Relaxed structures from a DFT study of gaseous Sn(nBu)Cl3; name: butyltrichlorotin

They can include metastable forms and fragments. An ion may have rearranged or come apart. Learned potentials proposed many of the starting structures.

The neutral form of Sn(nBu)Cl3 (4 C, 3 Cl, 9 H and 1 Sn atoms, singlet), relaxed in ωB97X-D3(BJ):
17
pbc="F F F"
Sn -0.195 2.121 -1.147
C 0.376 -1.503 1.955
C 0.581 -0.619 0.727
C -0.526 -0.783 -0.316
C -0.304 0.055 -1.576
H -0.58 -1.271 2.453
H 0.36 -2.57 1.678
H 1.181 -1.358 2.691
H 1.558 -0.838 0.261
H 0.632 0.437 1.052
H -1.497 -0.522 0.139
H -0.598 -1.845 -0.608
H -1.119 -0.061 -2.306
H 0.639 -0.204 -2.082
Cl -0.904 3.411 -2.916
Cl 1.925 2.863 -0.648
Cl -1.529 2.687 0.642

The cation of Sn(nBu)Cl3 (4 C, 3 Cl, 9 H and 1 Sn atoms, charge +1, doublet), relaxed in ωB97X-D3(BJ):
17
pbc="F F F"
Sn -1.337 1.963 -0.34
C 1.046 -1.475 -1.026
C -0.105 -1.378 -0.028
C 0.133 -0.398 1.126
C 0.512 0.992 0.8
H 0.825 -2.235 -1.79
H 1.225 -0.53 -1.563
H 1.983 -1.77 -0.527
H -1.044 -1.101 -0.544
H -0.303 -2.364 0.417
H -0.665 -0.431 1.886
H 1.053 -0.726 1.685
H 0.539 1.734 1.612
H 1.226 1.175 -0.018
Cl -3.124 1.073 0.693
Cl -0.934 4.132 0.095
Cl -1.03 1.338 -2.477

The anion of Sn(nBu)Cl3 (4 C, 3 Cl, 9 H and 1 Sn atoms, charge -1, doublet), relaxed in ωB97X-D3(BJ):
17
pbc="F F F"
Sn -0.146 2.311 -0.942
C 0.439 -1.557 1.947
C 0.598 -0.584 0.78
C -0.526 -0.693 -0.252
C -0.337 0.224 -1.459
H -0.514 -1.384 2.477
H 0.439 -2.604 1.597
H 1.255 -1.449 2.681
H 1.572 -0.742 0.283
H 0.633 0.448 1.171
H -1.485 -0.452 0.239
H -0.603 -1.747 -0.585
H -1.199 0.171 -2.144
H 0.572 -0.029 -2.028
Cl -0.748 3.288 -3.06
Cl 2.384 2.394 -1.048
Cl -2.333 2.405 0.343
